Relaxed structures: I4/mcm W5Si3(110) on Fm-3m Ag(110)

2 cells of W5Si3(110) on 6 of Ag(110), with [001] along [1-1-2]; the film is strained by +4.2% and +1.5% in the plane and −1.9% along its normal. The learned potential PET-MAD placed the film on the substrate, for up to three pairs of terminations. DFT then relaxed up to 6 Å on each side of the interface, with the rest of the substrate held and the rest of the film rigid, and the same atoms of each slab alone.

The interface (48 Ag, 24 Si and 40 W atoms), relaxed in r2SCAN+rVV10:
112
Lattice="2.8869 4.0827 0 -11.5475 8.1653 0 0 0 38.4" pbc="T T F"
Ag -1.443 2.042 7.106
Ag 1.444 2.042 7.106
Ag -7.217 6.125 7.106
Ag -4.33 6.125 7.106
Ag -1.443 6.125 7.106
Ag -7.217 10.208 7.106
Ag -5.771 4.084 8.429
Ag -2.884 4.084 8.429
Ag 0.003 4.084 8.429
Ag -11.545 8.166 8.429
Ag -8.658 8.166 8.429
Ag -5.771 8.166 8.429
Ag -1.439 2.042 9.929
Ag -7.213 6.125 9.929
Ag -4.326 6.125 9.929
Ag -1.439 6.125 9.929
Ag -10.1 10.207 9.929
Ag -7.213 10.207 9.929
Ag 0.001 0.001 11.352
Ag -5.773 4.083 11.352
Ag -2.886 4.083 11.352
Ag 0.001 4.083 11.352
Ag -8.66 8.166 11.352
Ag -5.773 8.166 11.352
Ag -1.47 2.055 12.697
Ag -4.35 6.145 12.848
Ag -1.496 6.111 12.832
Ag -10.083 10.217 12.753
Ag -7.171 10.166 12.777
Ag -7.203 6.143 12.88
Ag -11.498 8.176 14.059
Ag -5.803 4.117 14.239
Ag -0.077 4.093 14.201
Ag -2.989 4.023 14.279
Ag -8.593 8.152 14.275
Ag -5.718 8.195 14.423
Ag -1.462 1.993 15.427
Ag 1.442 2.116 15.573
Ag -7.224 10.262 15.611
Ag -1.714 6.003 15.805
Ag -6.886 6.221 16.197
Ag -4.429 4.645 16.649
Ag -4.088 7.378 16.645
Ag -0.019 0.091 16.759
Ag -0.125 4.108 17.122
Ag -8.772 8.173 17.131
Ag -2.449 2.752 17.735
Ag -6.195 8.871 17.652
Si -2.822 7.816 18.94
W -5.369 6.473 19.049
Si -10.152 9.843 18.955
W -3.2 5.087 19.102
W -7.658 11.073 19.066
W 1.779 4.476 19.159
W -0.531 3.084 19.975
W -0.95 6.369 20.031
W -8.145 8.467 19.968
W -4.772 9.208 19.991
Si -2.366 4.35 21.308
W -5.017 4.738 21.346
Si 0.903 5.102 21.343
W -3.61 6.807 21.342
Si -6.28 7.168 21.255
W -10.839 8.816 21.341
Si -6.668 10.511 21.258
W -9.382 10.845 21.36
W -0.548 3.086 22.633
W -0.906 6.378 22.642
W -8.091 8.421 22.603
W -4.868 9.242 22.611
W -3.146 4.926 23.64
W -5.508 6.608 23.62
Si -2.885 7.81 23.587
Si -10.102 9.824 23.588
W -7.463 11.039 23.621
W 1.718 4.552 23.651
Si -2.159 2.699 24.637
Si -0.714 4.74 24.64
Si -7.931 6.781 24.64
Si -6.489 8.823 24.637
W 0.275 2.507 25.62
W -1.707 6.971 25.621
W -4.055 8.631 25.62
W -8.924 9.013 25.621
Si -4.325 5.758 25.72
Si -8.655 11.883 25.72
W -2.297 4.328 26.643
W 0.87 5.151 26.644
W -6.347 7.193 26.644
W -6.628 10.452 26.643
W -5.053 4.734 27.918
W -3.601 6.784 27.921
W -10.818 8.825 27.921
W -9.383 10.858 27.918
Si -0.503 3.054 27.979
Si -0.931 6.418 27.982
Si -8.148 8.46 27.982
Si -4.833 9.178 27.979
W 0.94 5.103 29.346
W -6.278 7.144 29.346
W -2.371 4.38 29.35
W -6.701 10.504 29.35
W 0.305 2.49 30.268
Si -4.33 5.755 30.275
W -1.738 6.996 30.272
W -4.026 8.614 30.268
W -8.956 9.037 30.272
Si -8.66 11.879 30.275
Si -2.163 2.701 31.323
Si -0.715 4.739 31.322
Si -7.932 6.78 31.322
Si -6.493 8.825 31.323

The strained slab of I4/mcm W5Si3(110) alone (24 Si and 40 W atoms), relaxed in r2SCAN+rVV10:
64
Lattice="2.8869 4.0827 0 -11.5475 8.1653 0 0 0 25.6" pbc="T T F"
Si -2.875 7.801 6.535
Si -10.093 9.843 6.535
W 1.868 4.447 6.819
W -3.292 5.034 6.821
W -5.349 6.488 6.819
W -7.623 11.158 6.821
W -0.5 3.06 7.679
W -0.919 6.418 7.679
W -8.137 8.46 7.679
W -4.83 9.184 7.679
Si -2.339 4.36 8.958
W -5.04 4.74 9
Si 0.919 5.119 8.959
W -3.598 6.78 9
Si -6.298 7.16 8.959
W -10.815 8.821 9
Si -6.669 10.484 8.958
W -9.37 10.864 9
W -0.551 3.097 10.289
W -0.87 6.383 10.289
W -8.087 8.424 10.289
W -4.881 9.221 10.289
W 1.711 4.558 11.292
W -3.133 4.922 11.291
W -5.506 6.6 11.292
Si -2.876 7.801 11.251
Si -10.093 9.843 11.251
W -7.463 11.046 11.291
Si -2.154 2.7 12.308
Si -0.709 4.74 12.311
Si -7.926 6.782 12.311
Si -6.484 8.824 12.308
W 0.28 2.508 13.291
W -1.702 6.972 13.291
W -4.051 8.632 13.291
W -8.92 9.013 13.291
Si -4.32 5.759 13.391
Si -8.651 11.883 13.391
W -2.293 4.329 14.314
W 0.875 5.152 14.315
W -6.342 7.193 14.315
W -6.623 10.453 14.314
Si -0.499 3.055 15.65
W -5.048 4.734 15.588
W -3.597 6.785 15.591
W -10.814 8.826 15.591
Si -4.829 9.179 15.65
W -9.379 10.858 15.588
Si -0.927 6.419 15.652
Si -8.144 8.46 15.652
W -2.366 4.381 17.021
W 0.944 5.103 17.017
W -6.273 7.145 17.017
W -6.697 10.505 17.021
W 0.309 2.491 17.939
Si -4.325 5.756 17.946
W -1.734 6.996 17.943
W -4.021 8.615 17.939
W -8.951 9.037 17.943
Si -8.655 11.88 17.946
Si -2.159 2.701 18.994
Si -0.71 4.739 18.993
Si -7.927 6.781 18.993
Si -6.489 8.825 18.994

The interface (48 Ag, 24 Si and 40 W atoms), relaxed in r2SCAN+rVV10:
112
Lattice="2.8869 4.0827 0 -11.5475 8.1653 0 0 0 38.4" pbc="T T F"
Ag -1.443 2.042 7.089
Ag 1.444 2.042 7.089
Ag -7.217 6.125 7.089
Ag -4.33 6.125 7.089
Ag -1.443 6.125 7.089
Ag -7.217 10.208 7.089
Ag -5.771 4.084 8.412
Ag -2.884 4.084 8.412
Ag 0.003 4.084 8.412
Ag -11.545 8.166 8.412
Ag -8.658 8.166 8.412
Ag -5.771 8.166 8.412
Ag -1.439 2.042 9.912
Ag -7.213 6.125 9.912
Ag -4.326 6.125 9.912
Ag -1.439 6.125 9.912
Ag -10.1 10.207 9.912
Ag -7.213 10.207 9.912
Ag 0.001 0.001 11.336
Ag -5.773 4.083 11.336
Ag -2.886 4.083 11.336
Ag 0.001 4.083 11.336
Ag -8.66 8.166 11.336
Ag -5.773 8.166 11.336
Ag -7.171 6.163 12.694
Ag -7.261 10.22 12.749
Ag -1.474 1.991 12.836
Ag 1.391 1.993 12.788
Ag -1.427 6.108 12.797
Ag -4.282 6.156 12.764
Ag -5.71 8.306 14.094
Ag 2.749 3.984 14.24
Ag -2.848 4.056 14.227
Ag -5.646 4.159 14.214
Ag -8.69 8.123 14.165
Ag -0.058 3.953 14.315
Ag -7 6.24 15.467
Ag -4.183 6.323 15.589
Ag -1.441 6.092 15.691
Ag -10.239 9.912 15.699
Ag -7.382 10.261 15.661
Ag -1.527 1.782 15.931
Ag -5.625 8.521 16.817
Ag -3.108 4.089 16.998
Ag -8.49 7.936 16.988
Ag -0.35 3.963 17.18
Ag 2.32 3.504 17.524
Ag -5.521 5.45 17.816
Si 0.491 1.551 18.161
Si -3.888 7.406 18.214
Si -9.068 6.52 19.14
W -2.094 1.734 19.181
Si -1.792 4.537 19.213
W -4.35 3.166 19.308
W -6.583 7.812 19.3
W -8.677 9.432 19.3
W 0.234 3.173 20.112
W -7.136 5.132 20.147
W -10.982 7.96 20.145
W -3.829 5.821 20.166
Si -1.322 1.088 21.463
W -2.51 3.472 21.516
Si -5.234 3.855 21.507
W -1.123 5.543 21.539
Si -5.654 7.171 21.504
W -8.325 7.564 21.521
W -6.89 9.619 21.545
Si -9.554 9.999 21.518
W 0.198 3.108 22.805
W -7.046 5.099 22.815
W -3.852 5.899 22.82
W -11.05 8.003 22.812
W -2.09 1.631 23.845
W -4.435 3.291 23.846
Si -1.828 4.492 23.762
Si -9.035 6.557 23.762
W -6.42 7.755 23.845
W -8.765 9.415 23.846
Si 0.347 1.439 24.821
Si 1.789 3.482 24.824
Si -5.428 5.523 24.824
Si -3.983 7.563 24.821
W -0.645 3.67 25.804
W -2.993 5.33 25.804
W -7.862 5.711 25.804
W -10.21 7.372 25.804
Si -3.264 2.458 25.904
Si -7.594 8.582 25.904
W -1.238 1.033 26.832
W -5.288 3.889 26.834
W -5.569 7.157 26.832
W -9.618 10.013 26.834
Si 0.143 3.123 28.141
W -2.571 3.495 28.117
Si -7.074 5.164 28.141
W -1.069 5.5 28.11
Si -3.79 5.873 28.142
W -8.286 7.542 28.11
Si -11.007 7.914 28.142
W -6.901 9.619 28.117
W -1.207 1.177 29.531
W -5.538 7.301 29.531
W -2.433 7.827 29.531
W -9.65 9.868 29.531
W -0.645 3.723 30.382
W -2.98 5.28 30.379
W -7.862 5.764 30.382
W -10.198 7.321 30.379
Si -3.272 2.449 30.494
Si -7.602 8.573 30.494
Si 1.794 3.475 31.33
Si -5.424 5.516 31.33

The strained slab of I4/mcm W5Si3(110) alone (24 Si and 40 W atoms), relaxed in r2SCAN+rVV10:
64
Lattice="2.8869 4.0827 0 -11.5475 8.1653 0 0 0 26.88" pbc="T T F"
Si 0.334 1.426 6.982
Si -3.996 7.55 6.983
Si -1.83 4.489 7.731
Si -9.048 6.531 7.731
W -2.104 1.683 7.924
W -4.443 3.212 7.924
W -6.436 7.807 7.925
W -8.774 9.336 7.924
W 0.244 3.214 8.757
W -6.973 5.256 8.756
W -3.906 5.762 8.756
W -8.236 11.887 8.757
Si -1.322 1.051 10.139
W -2.502 3.439 10.125
Si -5.226 3.842 10.139
W -1.159 5.537 10.125
Si -5.652 7.175 10.139
W -8.376 7.578 10.126
W -6.833 9.563 10.125
Si -9.557 9.965 10.139
W 0.183 3.087 11.429
W -7.035 5.128 11.429
W -3.844 5.89 11.43
W -11.061 7.931 11.43
Si -1.831 4.488 12.373
Si -9.048 6.529 12.373
W -2.101 1.618 12.458
W -4.447 3.278 12.46
W -6.431 7.742 12.458
W -8.777 9.402 12.46
Si 0.335 1.426 13.434
Si 1.777 3.469 13.437
Si -5.44 5.51 13.437
Si -3.995 7.55 13.434
W -0.657 3.657 14.417
W -3.005 5.317 14.418
W -7.874 5.698 14.417
W -10.222 7.359 14.418
Si -3.276 2.445 14.517
Si -7.606 8.569 14.517
W -1.25 1.02 15.446
W -5.3 3.876 15.447
W -5.58 7.144 15.446
W -9.63 10 15.447
W -2.583 3.482 16.73
W -1.081 5.487 16.723
W -8.298 7.529 16.723
W -6.913 9.606 16.73
Si 0.132 3.11 16.755
Si -7.085 5.152 16.755
Si -3.801 5.86 16.756
Si -11.018 7.901 16.756
W -1.219 1.164 18.145
W -5.549 7.288 18.145
W -2.445 7.814 18.145
W -9.662 9.855 18.145
W -0.657 3.71 18.995
W -2.992 5.267 18.992
W -7.874 5.751 18.995
W -10.209 7.308 18.992
Si -3.284 2.436 19.107
Si -7.614 8.56 19.107
Si 1.782 3.462 19.943
Si -5.435 5.503 19.943

The interface (48 Ag, 24 Si and 40 W atoms), relaxed in r2SCAN+rVV10:
112
Lattice="2.8869 4.0827 0 -11.5475 8.1653 0 0 0 38.4" pbc="T T F"
Ag -1.443 2.042 7.268
Ag 1.444 2.042 7.268
Ag -7.217 6.125 7.268
Ag -4.33 6.125 7.268
Ag -1.443 6.125 7.268
Ag -7.217 10.208 7.268
Ag -5.771 4.084 8.591
Ag -2.884 4.084 8.591
Ag 0.003 4.084 8.591
Ag -11.545 8.166 8.591
Ag -8.658 8.166 8.591
Ag -5.771 8.166 8.591
Ag -1.439 2.042 10.091
Ag -7.213 6.125 10.091
Ag -4.326 6.125 10.091
Ag -1.439 6.125 10.091
Ag -10.1 10.207 10.091
Ag -7.213 10.207 10.091
Ag 0.001 0.001 11.514
Ag -5.773 4.083 11.514
Ag -2.886 4.083 11.514
Ag 0.001 4.083 11.514
Ag -8.66 8.166 11.514
Ag -5.773 8.166 11.514
Ag 1.425 2.065 12.927
Ag -7.193 6.105 12.904
Ag -4.31 6.1 12.927
Ag -7.24 10.226 12.904
Ag -1.447 2.051 13.002
Ag -1.439 6.117 13.003
Ag -8.669 8.147 14.282
Ag -5.761 8.184 14.281
Ag -0.003 4.094 14.446
Ag -0.042 0.039 14.465
Ag -2.881 4.073 14.453
Ag -2.842 8.126 14.464
Ag -7.151 6.126 15.727
Ag -7.277 10.205 15.728
Ag -4.37 6.174 15.772
Ag -10.059 10.155 15.773
Ag -1.455 2.119 16.035
Ag -1.423 6.053 16.037
Ag -8.689 8.051 17.025
Ag -5.736 8.279 17.024
Ag 0.353 3.9 17.272
Ag -3.234 4.277 17.291
Ag -3.042 8.043 17.437
Ag -11.385 8.285 17.44
Si -2.877 2.039 18.705
Si -8.653 6.123 18.811
Si -1.432 4.081 18.908
Si -7.21 8.163 18.97
Si -5.026 5.133 19.71
Si -9.391 11.194 19.71
W -0.391 1.821 19.784
W -2.48 6.343 19.782
W -4.711 7.933 19.821
W -9.708 8.395 19.821
W -3.117 3.683 20.773
W 0.249 4.479 20.776
W -7.001 6.44 20.788
W -7.417 9.887 20.788
W 1.449 2.052 22.115
Si -1.199 2.397 22.095
W -5.761 4.084 22.108
Si -1.671 5.765 22.094
W -4.319 6.109 22.115
Si -8.869 7.827 22.111
Si -5.548 8.499 22.111
W -8.656 12.243 22.109
W -3.013 3.658 23.415
W 0.145 4.503 23.418
W -7.076 6.536 23.433
W -7.34 9.79 23.432
Si -5.043 5.1 24.354
Si -9.373 11.224 24.354
W -0.443 1.85 24.453
W -2.428 6.314 24.452
W -4.773 7.974 24.453
W -9.645 8.355 24.452
Si -2.878 2.039 25.427
Si -1.436 4.082 25.431
Si -8.653 6.123 25.431
Si -7.209 8.164 25.427
W 0.998 3.892 26.412
W -3.867 4.271 26.409
W -6.219 5.933 26.412
W -8.197 10.395 26.409
Si -3.603 7.141 26.483
Si -10.821 9.182 26.483
W -1.275 2.437 27.447
W -1.597 5.728 27.444
W -8.814 7.77 27.444
W -5.606 8.561 27.447
Si -3.059 3.691 28.747
W -4.319 6.122 28.72
W -11.537 8.164 28.72
W -2.882 8.159 28.72
Si -7.389 9.815 28.747
W -10.1 10.2 28.72
Si 0.178 4.466 28.75
Si -7.039 6.507 28.75
W -1.178 2.373 30.075
W -1.691 5.795 30.074
W -8.908 7.836 30.074
W -5.508 8.497 30.075
W 1.154 3.78 30.892
W -4.012 4.371 30.895
W -6.063 5.822 30.892
W -8.342 10.495 30.895
Si -3.603 7.14 31.136
Si -10.82 9.181 31.136

The strained slab of I4/mcm W5Si3(110) alone (24 Si and 40 W atoms), relaxed in r2SCAN+rVV10:
64
Lattice="2.8869 4.0827 0 -11.5475 8.1653 0 0 0 25.6" pbc="T T F"
Si -2.876 2.039 6.668
Si -1.432 4.081 6.668
Si -8.649 6.122 6.668
Si -7.206 8.163 6.668
Si -5.041 5.102 7.572
Si -9.371 11.226 7.572
W -0.402 1.822 7.701
W -2.462 6.34 7.701
W -4.733 7.946 7.701
W -9.679 8.381 7.701
W -3.09 3.722 8.627
W 0.224 4.44 8.627
W -6.993 6.482 8.627
W -7.42 9.845 8.627
Si -1.212 2.393 9.968
W -5.76 4.085 9.977
Si -1.654 5.768 9.967
W -4.323 6.118 9.977
Si -8.871 7.809 9.967
Si -5.542 8.517 9.968
W -10.09 10.21 9.977
W -8.653 12.242 9.977
W -3.009 3.665 11.277
W 0.145 4.496 11.278
W -7.072 6.537 11.278
W -7.339 9.789 11.277
Si -5.04 5.1 12.212
Si -9.37 11.224 12.212
W -0.441 1.85 12.311
W -2.425 6.314 12.31
W -4.771 7.974 12.311
W -9.643 8.355 12.31
Si -2.876 2.039 13.286
Si -1.434 4.082 13.289
Si -8.651 6.123 13.289
Si -7.206 8.163 13.286
W 1 3.892 14.271
W -3.865 4.27 14.267
W -6.217 5.933 14.271
Si -3.601 7.141 14.341
Si -10.818 9.182 14.341
W -8.195 10.394 14.267
W -1.273 2.437 15.306
W -1.595 5.728 15.302
W -8.812 7.77 15.302
W -5.603 8.561 15.306
Si -3.057 3.69 16.605
Si 0.181 4.466 16.609
W -4.317 6.122 16.578
Si -7.036 6.507 16.609
W -11.534 8.164 16.578
W -2.88 8.159 16.579
Si -7.387 9.814 16.605
W -10.097 10.2 16.579
W -1.175 2.373 17.933
W -1.688 5.795 17.932
W -8.906 7.836 17.932
W -5.505 8.497 17.933
W 1.157 3.78 18.75
W -4.01 4.371 18.753
W -6.061 5.822 18.75
W -8.34 10.495 18.753
Si -3.601 7.14 18.994
Si -10.818 9.181 18.994
